Relaxed structures from a DFT study of CH3NC(CH3)O adsorbed on Rh(111)

They can include metastable forms and reference structures, such as a clean host or a free molecule. Learned potentials proposed many of the starting structures, and made any amorphous part.

A slab (C3H6NORh64), relaxed in rev-vdW-DF2 with the first 32 atoms held:
75
Lattice="10.7803 0 0 -5.3901 9.336 0 0 0 25" pbc="T T F"
Rh 0 1.556 6
Rh 2.695 1.556 6
Rh 5.39 1.556 6
Rh 8.085 1.556 6
Rh -1.347 3.89 6
Rh 1.347 3.89 6
Rh 4.043 3.89 6
Rh 6.738 3.89 6
Rh -2.695 6.224 6
Rh 0 6.224 6
Rh 2.695 6.224 6
Rh 5.39 6.224 6
Rh -4.043 8.558 6
Rh -1.348 8.558 6
Rh 1.348 8.558 6
Rh 4.043 8.558 6
Rh 1.347 0.778 8.2
Rh 4.043 0.778 8.2
Rh 6.738 0.778 8.2
Rh 9.433 0.778 8.2
Rh 0 3.112 8.2
Rh 2.695 3.112 8.2
Rh 5.39 3.112 8.2
Rh 8.085 3.112 8.2
Rh -1.347 5.446 8.2
Rh 1.347 5.446 8.2
Rh 4.043 5.446 8.2
Rh 6.738 5.446 8.2
Rh -2.695 7.78 8.2
Rh 0 7.78 8.2
Rh 2.695 7.78 8.2
Rh 5.39 7.78 8.2
Rh 10.769 0.004 10.361
Rh 1.336 2.341 10.361
Rh 4.038 2.334 10.363
Rh 6.73 2.334 10.364
Rh 9.424 2.338 10.361
Rh -2.698 4.673 10.363
Rh -0.004 4.688 10.386
Rh 2.686 4.673 10.359
Rh 5.385 4.671 10.363
Rh -4.045 7.005 10.362
Rh -1.338 6.997 10.387
Rh 1.341 7.004 10.386
Rh 4.032 7.006 10.363
Rh -2.691 9.333 10.361
Rh 0.004 9.33 10.382
Rh 2.674 9.329 10.391
Rh -0.01 1.562 12.529
Rh 2.677 1.565 12.527
Rh 5.372 1.577 12.529
Rh 8.08 1.57 12.527
Rh -1.361 3.888 12.523
Rh 1.351 3.88 12.525
Rh 4.038 3.892 12.528
Rh 6.729 3.894 12.529
Rh -2.724 6.23 12.527
Rh 2.721 6.205 12.521
Rh 5.386 6.227 12.529
Rh -4.059 8.568 12.527
Rh -1.397 8.583 12.522
Rh 4.05 8.563 12.527
Rh -0.009 6.23 12.638
Rh 1.339 8.559 12.592
O 1.225 8.414 14.631
N 0.089 6.413 14.678
H -1.18 4.757 14.912
C 0.699 7.427 15.269
C -0.45 5.331 15.504
H 0.348 4.637 15.817
H -0.972 5.716 16.394
C 0.831 7.506 16.77
H 1.437 8.381 17.023
H 1.311 6.601 17.171
H -0.155 7.602 17.247

A slab (C3H6NORh64), relaxed in rev-vdW-DF2 with the first 32 atoms held:
75
Lattice="10.7803 0 0 -5.3901 9.336 0 0 0 25" pbc="T T F"
Rh 0 1.556 6
Rh 2.695 1.556 6
Rh 5.39 1.556 6
Rh 8.085 1.556 6
Rh -1.347 3.89 6
Rh 1.347 3.89 6
Rh 4.043 3.89 6
Rh 6.738 3.89 6
Rh -2.695 6.224 6
Rh 0 6.224 6
Rh 2.695 6.224 6
Rh 5.39 6.224 6
Rh -4.043 8.558 6
Rh -1.348 8.558 6
Rh 1.348 8.558 6
Rh 4.043 8.558 6
Rh 1.347 0.778 8.2
Rh 4.043 0.778 8.2
Rh 6.738 0.778 8.2
Rh 9.433 0.778 8.2
Rh 0 3.112 8.2
Rh 2.695 3.112 8.2
Rh 5.39 3.112 8.2
Rh 8.085 3.112 8.2
Rh -1.347 5.446 8.2
Rh 1.347 5.446 8.2
Rh 4.043 5.446 8.2
Rh 6.738 5.446 8.2
Rh -2.695 7.78 8.2
Rh 0 7.78 8.2
Rh 2.695 7.78 8.2
Rh 5.39 7.78 8.2
Rh 5.39 0.001 10.373
Rh 8.074 0 10.375
Rh 1.342 2.338 10.355
Rh 4.036 2.338 10.361
Rh 6.732 2.336 10.363
Rh 9.426 2.338 10.36
Rh -0.006 4.676 10.363
Rh 2.691 4.677 10.362
Rh 5.382 4.672 10.363
Rh 8.081 4.671 10.364
Rh -1.33 6.992 10.398
Rh 1.341 7.007 10.379
Rh 4.014 6.991 10.399
Rh 6.731 6.999 10.372
Rh -2.693 9.327 10.358
Rh 5.38 9.329 10.359
Rh -0.009 1.55 12.524
Rh 2.684 1.548 12.522
Rh 5.368 1.585 12.521
Rh 8.089 1.579 12.522
Rh 1.341 3.84 12.489
Rh -1.366 3.892 12.525
Rh 4.045 3.892 12.526
Rh 6.73 3.899 12.531
Rh -2.703 6.223 12.538
Rh 5.381 6.223 12.539
Rh -4.05 8.561 12.53
Rh -1.381 8.572 12.527
Rh 4.06 8.568 12.522
Rh 0.005 6.237 12.619
Rh 2.673 6.236 12.627
Rh 1.338 8.607 12.559
N 1.341 6.199 14.426
H 1.362 4.069 14.568
O 1.323 8.493 14.614
C 1.343 4.963 15.227
C 1.324 7.348 15.155
H 0.432 4.877 15.84
H 2.241 4.895 15.861
C 1.304 7.329 16.658
H 0.418 6.794 17.032
H 1.286 8.361 17.021
H 2.191 6.815 17.057
